Orthorhombic Ca3Mn2O5 from first principles

This crystal was derived from Ca3Cu2O5 (Immm; itself a constructed crystal) by replacing Cu by Mn.

The geometry is from r2SCAN (500 eV cutoff) under symmetry constraints. Values from the hybrid HSE06 and PBEsol follow a separate relaxation.

Computing times, on virtual CPUs of a shared AMD EPYC server
Method | k-points | One run
r2SCAN | 10×10×10 | 2.1 min on 2 CPUs
PBEsol | 10×10×10 | 2.1 min on 1 CPU
r2SCAN+rVV10 | 10×10×10 | 67 s on 2 CPUs
HSE06 | 10×10×10 | 76 s on 16 CPUs
PBEsol+DMFT (w2dynamics) | 10×10×10 | not given
One run is the wall time to compute the 10-atom cell from scratch, at fixed geometry with those k-points, plus any analysis of its bands, orbitals and charges, which differs between methods. DMFT's k-points and times are for primitive cells, which can have fewer atoms, and one run covers its bands and all the iterations of its loop.

r2SCAN tends to overstate a metal's moments. The formation energy's elemental references include antiferromagnetic fcc Mn. HSE06 tends to make a metal's bands too wide and its moments too large, so a GGA is often nearer to measurement. Bulk Ca3Mn2O5 was computed with parallel spins. At its relaxed geometry under PBEsol, the lower of two antiparallel starts ends within 15 meV per magnetic atom, so the true order is left open.

The crystal is orthorhombic (Immm). Its primitive cell in extended XYZ format, in Å:
10
Lattice="-3.2894 0 0 0 3.8084 0 1.6447 -1.9042 -9.8865" pbc="T T T"
O -1.645 1.904 0
O -1.645 1.904 -3.861
O 0 0 -6.025
O 0 1.904 -7.974
O -1.645 0 -1.913
Ca 0 0 0
Ca -1.645 1.904 -6.17
Ca 0 0 -3.717
Mn -1.645 1.904 -1.932
Mn 0 0 -7.955

Method | Formation energy (eV/atom) | Spin moment per atom (μB) | Volume per atom (Å³) | Bulk modulus (GPa)
r2SCAN | −2.660 | 0.68 | 12.39 | n/a
HSE06 | −2.407 | 0.68 | 12.47 | n/a
PBEsol | −2.408 | 0.64 | 12.00 | 126

It has no band gap in r2SCAN, and the states at the Fermi level are mainly Mn d. It has none in HSE06 either. The machine-learned potential MACE-MPA-0 disagrees on the volume per atom, giving 13.44 Å³. Dynamical mean-field theory (PBEsol+DMFT in w2dynamics; U = 6.8 eV and J = 0.76 eV on Mn d; a static U of 8 eV on O p) describes the paramagnet at 600 K. Such results depend on U and J, and some true Mott insulators stay metals. The paramagnet is a bad metal with frozen moments, and no quasiparticles at the Fermi level. It has unscreened d moments of up to 4.2 μB.

At 0 K, r2SCAN finds no imaginary vibration at the zone centre, though the machine-learned potential MACE-MPA-0 finds it unstable, with imaginary vibration at the zone centre (down to 126i cm⁻¹).